Relaxed structures: amorphous Si67Al33 oxynitride with 65% N

A learned potential made each cell by melting and quenching, and DFT then relaxed it at 0 K.

A cell of the glass, with its volume free (Al13N37O20Si28), relaxed in r2SCAN+rVV10:
98
Lattice="10.3209 0 0 0 10.3209 0 0 0 10.3209" pbc="T T T"
Si 7.314 5.258 0.045
Si 7.576 0.236 0.071
N 6.197 1.395 0.089
N 2.025 3.975 0.127
Si 3.718 4.266 0.363
O 6.321 6.594 0.38
Si 0.993 2.64 0.518
Si 9.448 6.954 0.456
O 9.175 0.303 0.727
N 6.825 9.177 0.656
O 9.823 3.197 0.812
O 6.718 4.048 0.834
Si 1.636 5.528 0.894
N 8.735 5.501 0.924
N 1.487 9.155 0.949
Si 6.062 2.664 1.226
N 3.331 5.87 1.258
Si 3.076 9.721 1.293
N 4.241 8.425 1.587
Si 10.187 9.552 1.572
N 4.504 3.333 1.657
N 9.302 8.121 1.65
O 1.414 1.966 1.933
Si 9.613 4.378 1.917
Al 5.873 9.132 2.208
O 7.15 2.088 2.283
N 0.757 5.198 2.302
O 2.989 0.191 2.729
Al 3.85 6.926 2.696
N 0.279 10.124 3.143
Si 1.574 0.924 3.163
O 9.114 3.731 3.334
Al 8.656 7.552 3.27
O 5.84 0.196 3.351
Al 4.576 4.01 3.415
N 6.67 8.123 3.507
O 5.143 5.859 3.574
Si 6.631 1.606 3.73
O 0.228 7.408 3.81
Al 1.231 5.926 3.942
N 8.022 5.975 3.9
O 2.766 7.09 4.132
Si 6.522 6.618 4.249
N 5.84 2.998 4.343
Si 0.136 8.923 4.379
N 3.068 4.268 4.548
Si 8.921 4.769 4.612
O 8.84 8.809 4.658
Al 7.17 9.532 4.692
N 7.741 0.962 4.8
N 1.591 1.56 4.755
Si 2.603 2.824 5.339
N 0.147 5.14 5.252
Al 2.895 8.297 5.559
N 1.225 9.178 5.618
O 3.942 9.692 5.668
N 8.023 3.993 5.848
O 3.923 2.018 5.859
Si 6.312 3.36 5.928
O 6.426 6.779 5.876
Al 8.622 1.925 5.976
Al 3.707 5.356 5.973
Si 1.167 0.477 6.134
O 6.5 9.272 6.372
Si 3.893 0.616 6.698
O 1.686 3.308 6.695
N 5.141 4.329 6.729
N 4.054 7.185 6.669
Si 0.743 4.807 6.781
N 10.054 1.139 6.894
Si 5.719 7.832 6.945
N 2.106 5.746 7.137
N 7.202 2.319 7.221
N 2.339 0.708 7.405
Al 6.757 0.444 7.521
Si 8.172 3.895 7.634
N 5.014 0.643 7.935
Al 0.604 2.509 7.888
N 9.877 4.043 7.858
Si 3.202 6.568 8.125
Si 5.338 4.347 8.401
Al 9.75 0.173 8.638
N 5.842 7.869 8.597
N 7.074 4.685 8.719
N 7.987 0.005 8.766
N 0.814 9.334 8.796
Si 1.979 0.323 9.052
N 4.262 5.426 9.202
O 4.548 3.024 9.289
N 3.013 7.749 9.289
Si 4.77 1.283 9.462
N 0.834 1.6 9.458
O 8.48 7.387 9.493
Si 6.972 7.982 9.796
Si 1.474 8.156 9.816
N 3.371 0.442 10.153
N 0.728 6.671 10.238
Al 4.465 7.106 10.29

A cell of the glass, with its volume free (Al14N38O20Si28), relaxed in r2SCAN+rVV10:
100
Lattice="10.2442 0 0 0 10.2442 0 0 0 10.2442" pbc="T T T"
N 1.812 2.463 0
Si 7.881 3.732 0.04
N 4.09 5.195 0.002
Si 5.808 1.664 0.127
Si 9.984 5.541 0.126
Si 7.56 9.425 0.17
Si 2.685 6.117 0.32
Si 2.997 1.268 0.53
N 6.975 7.822 0.451
N 9.516 3.922 0.567
N 6.914 5.142 0.574
O 0.981 8.965 0.576
N 7.253 2.323 0.707
O 4.519 1.604 1.158
Si 0.595 2.955 1.231
Si 5.235 5.042 1.299
N 10.053 1.42 1.521
N 9.631 6.437 1.535
Si 0.795 0.008 1.73
O 4.961 9.173 1.677
N 7.949 10.073 1.676
Si 8.325 1.462 1.778
Al 7.816 6.36 1.847
N 2.316 6.795 1.787
N 2.389 0.512 1.915
Al 0.721 7.642 1.937
Si 5.926 7.945 1.866
N 5 6.533 2.249
N 5.423 3.706 2.46
N 1.023 4.03 2.523
Al 3.867 9.941 2.77
Al 9.821 5.098 2.965
N 7.241 7.74 3.018
N 0.344 9.147 3.033
Si 3.431 6.912 3.056
N 7.995 2.302 3.228
Al 8.499 9.148 3.157
Si 6.939 3.642 3.34
N 7.922 5.077 3.381
Si 4.64 2.388 3.519
N 3.003 2.715 3.795
Si 2.188 4.241 3.81
N 3.133 8.503 3.751
N 4.839 0.747 3.879
O 0.304 6.293 4.003
N 3.193 5.596 4.156
O 0.019 1.8 4.383
Si 1.64 9.167 4.356
Al 7.332 6.591 4.468
O 5.931 3.025 4.634
N 8.232 10.174 4.607
Si 8.676 1.557 4.656
Si 1.599 2.053 4.763
N 1.899 0.416 5.234
N 1.388 3.723 5.282
O 6.012 5.812 5.428
Si 0.009 7.016 5.434
N 8.617 7.509 5.439
O 1.02 8.26 5.515
Al 4.979 10.2 5.535
Al 4.102 5.597 5.738
Si 7.933 9.053 5.84
N 6.213 8.751 5.946
N 8.063 2.316 6.071
Si 6.375 2.488 6.223
Si 1.501 4.555 6.739
O 8.223 5.083 6.705
N 0.516 5.998 6.699
N 5.351 1.285 6.765
O 4.104 7.05 6.797
Si 2.182 0.243 6.945
Si 6.606 5.184 6.903
O 3.665 9.78 6.896
N 5.708 3.815 7.057
O 8.695 9.654 7.124
N 3.185 4.675 7.244
Si 5.505 7.869 7.214
N 2.407 1.88 7.554
Al 8.934 2.656 7.63
Al 4.123 2.878 7.579
Si 9.549 5.338 7.673
N 0.316 3.826 7.869
N 6.127 6.387 8.027
N 1.161 9.522 7.993
Al 4.816 0.202 8.317
Si 9.772 9.997 8.281
Al 4.033 6.002 8.425
N 9.928 1.424 8.481
O 5.281 8.758 8.504
Si 1.118 2.354 8.614
O 7.837 3.521 8.694
O 4.892 2.126 9.098
N 9.023 6.093 9.082
O 2.93 7.279 9.339
Al 2.151 8.911 9.395
Al 7.236 6.498 9.477
O 8.896 9.328 9.512
O 3.324 0.067 9.622
O 6.366 0.227 9.773
O 1.303 5.468 9.981

A cell of the glass, with its volume free (Al14N38O22Si29), relaxed in r2SCAN+rVV10:
103
Lattice="10.4282 0 0 0 10.4282 0 0 0 10.4282" pbc="T T T"
N 6.916 0.931 0.059
N 9.986 5.947 0.086
O 10.077 10.136 0.058
Si 7.334 2.545 0.176
N 7.328 6.071 0.229
Al 5.286 10.094 0.538
O 6.084 3.511 0.578
N 3.64 8.648 0.598
Si 0.973 6.681 0.652
N 3.456 3.13 0.808
N 8.671 3.335 0.922
Si 3.196 4.809 0.862
N 6.152 8.494 0.922
Si 6.133 5.088 0.995
N 4.61 5.735 1.147
Si 8.774 6.404 1.215
Al 3.501 1.423 1.341
N 0.818 8.174 1.419
Si 9.896 9.195 1.449
N 1.926 5.662 1.683
Al 4.648 7.486 1.725
N 2.041 0.467 1.786
N 8.648 8.048 1.825
Al 2.373 9.041 1.916
N 4.913 0.581 2.076
Si 8.248 3.985 2.439
Si 7.054 8.5 2.359
O 6.765 4.864 2.533
N 9.734 0.017 2.656
N 9.143 5.438 2.712
Si 0.846 0.777 2.876
N 3.243 7.589 3.207
Si 2.182 6.217 3.352
N 6.077 7.459 3.353
N 7.139 9.953 3.377
Si 5.541 0.281 3.541
N 0.682 2.179 3.753
N 7.986 2.945 3.763
O 1.377 9.63 3.791
Si 8.73 10.138 4.018
N 2.791 4.76 4.226
Al 6.529 5.88 4.187
N 0.674 6.824 4.211
Si 9.67 5.776 4.323
O 4.393 9.689 4.317
Al 4.609 7.854 4.523
N 5.5 1.592 4.647
Al 9.577 2.645 4.56
O 5.83 4.186 4.64
Al 1.56 3.432 4.749
Si 6.683 2.777 4.829
Si 0.582 8.444 4.813
Al 2.737 10.014 4.913
N 9.351 8.861 5.014
Si 4.231 4.676 5.136
O 8.942 1.002 5.246
O 2.84 1.303 5.188
N 10.213 4.356 5.155
N 8.143 6.247 5.325
N 4.869 6.203 5.471
Si 4.253 1.757 5.835
N 1.725 8.92 6.036
O 4.07 3.372 6.15
Al 7.918 8.24 6.051
N 7.035 9.907 6.253
O 4.872 8.499 6.352
N 7.167 2.421 6.544
O 1.307 3.084 6.531
Si 7.958 0.849 6.635
Al 0.257 4.567 7.012
Si 7.84 5.82 7.037
Al 5.224 6.941 7.142
Si 5.573 9.76 7.118
N 4.544 0.717 7.182
O 6.543 4.831 7.321
O 1.563 5.704 7.333
O 0.73 0.718 7.548
Si 1.325 9.571 7.509
N 7.124 7.264 7.584
O 9.146 5.202 7.795
Si 1.171 2.253 7.929
Si 6.534 3.317 7.908
O 0.006 8.797 8.113
N 8.546 0.511 8.211
N 3.949 7.031 8.45
Si 2.578 5.998 8.529
Si 3.534 0.624 8.615
O 0.112 3.334 8.621
N 2.63 9.6 8.597
N 2.651 2.077 8.651
O 5.102 3.126 8.651
N 5.842 9.431 8.795
Si 9.525 9.76 9.029
O 7.724 3.218 9.06
Si 7.222 10.353 9.237
Si 3.63 3.2 9.504
N 2.89 4.725 9.532
Si 3.204 8.232 9.48
O 8.19 8.92 9.55
O 1.842 7.112 9.635
Al 9.319 4.31 9.712
Al 6.842 7.719 9.679
O 4.183 0.797 10.088

A cell of the glass, with its volume free (Al14N38O20Si28), relaxed in r2SCAN+rVV10:
100
Lattice="10.5705 0 0 0 10.5705 0 0 0 10.5705" pbc="T T T"
Al 3.889 7.076 0.12
N 10.445 5.94 0.17
N 6.223 4.577 0.284
N 8.699 2.966 0.612
Si 6.949 3.023 0.672
O 10.258 0.91 0.833
Al 1.508 5.939 0.863
N 7.682 6.779 0.853
Si 10.174 9.848 0.902
N 2.672 10.504 0.86
O 2.322 7.617 0.999
N 8.452 9.401 0.971
N 3.104 2.882 1.311
Si 6.339 5.93 1.425
O 4.917 6.666 1.43
Al 9.212 5.893 1.456
Si 3.352 1.295 1.652
Si 2.171 9.078 1.802
O 5.918 9.385 2.113
N 0.52 9.256 2.185
N 7.029 2.82 2.364
Si 8.713 3 2.394
O 1.495 5.014 2.372
Si 7.478 9.238 2.542
O 9.463 4.426 2.571
N 4.44 0.877 2.828
Al 2.803 3.921 3.032
N 3.302 8.931 3.036
N 6.623 5.617 3.161
N 9.466 6.723 3.157
Si 4.729 9.798 3.195
Al 5.67 2.154 3.291
O 7.895 10.568 3.346
O 4.655 3.554 3.529
Al 0.284 5.524 3.629
Al 10.513 8.208 3.599
N 9.327 2.059 3.737
O 7.457 8.085 3.707
O 1.271 7.114 3.933
Si 5.238 5.031 4.017
N 3.564 5.61 3.99
Si 7.949 6.528 3.963
Al 2.975 7.409 3.956
N 1.819 2.722 4.091
Si 0.368 1.9 4.246
Si 8.064 1.039 4.585
O 5.351 9.615 4.718
N 6.482 1.736 4.87
O 9.968 9.044 4.956
N 0.115 4.912 5.328
N 0.724 0.8 5.464
N 8.071 5.812 5.638
N 3.769 7.645 5.589
N 5.393 5.22 5.73
Si 3.823 5.959 5.741
Al 2.136 1.998 5.866
Si 5.112 8.55 5.948
Si 10.105 10.23 6.01
N 8.608 0.498 6.084
Si 5.501 1.589 6.193
N 3.818 1.277 6.3
Si 9.297 4.808 6.346
Si 1.239 4.787 6.606
Si 6.636 6.03 6.618
N 6.252 7.663 6.822
N 2.699 5.508 6.878
N 1.387 3.149 7.108
N 9.018 3.245 7.149
O 4.721 9.515 7.304
Al 8.156 1.638 7.459
O 10.434 9.607 7.463
Si 3.612 0.168 7.61
N 6.305 1.708 7.634
N 10.458 5.169 7.869
Si 10.525 3.345 7.992
O 6.819 5.223 8.062
N 2.285 10.029 8.439
Al 2.78 6.263 8.54
Al 5.531 8.211 8.545
N 1.237 7.391 8.643
Si 0.886 9.053 8.575
N 4.665 3.558 9.028
N 4.73 6.523 9.03
N 4.158 0.826 9.108
Si 5.375 2.002 9.069
Si 10.404 6.488 9.147
O 9.031 7.43 9.128
O 8.644 1.011 9.207
Si 5.623 5.007 9.195
O 0.161 2.587 9.398
N 6.839 8.991 9.536
Si 3.289 10.16 9.88
O 4.109 8.747 9.953
O 0.192 9.401 10.034
Al 7.309 0.046 10.166
N 2.739 5.433 10.227
Si 9.594 1.888 10.297
Al 3.404 3.784 10.348
Si 7.988 8.015 10.289
N 6.329 1.649 10.443
